Relaxed crystal structures

Zr3N2 (C2/m), relaxed in r2SCAN:
{"group": "C2/m", "cell": {"a": 5.642, "b": 9.759, "c": 5.634, "beta": 109.33}, "sites": [["Zr", "4i", 0.2664, 0, 0.2578], ["Zr", "8j", 0.25, 0.3391, 0.2612], ["N", "2b", 0, 0.5, 0], ["N", "2c", 0, 0, 0.5], ["N", "4h", 0, 0.3335, 0.5]]}

Ti3ON (C2/m), relaxed in r2SCAN:
{"group": "C2/m", "cell": {"a": 5.163, "b": 9.034, "c": 5.155, "beta": 111.57}, "sites": [["Ti", "4i", 0.2564, 0, 0.2524], ["Ti", "8j", 0.2442, 0.3291, 0.2571], ["O", "2b", 0, 0.5, 0], ["O", "2c", 0, 0, 0.5], ["N", "4h", 0, 0.3356, 0.5]]}
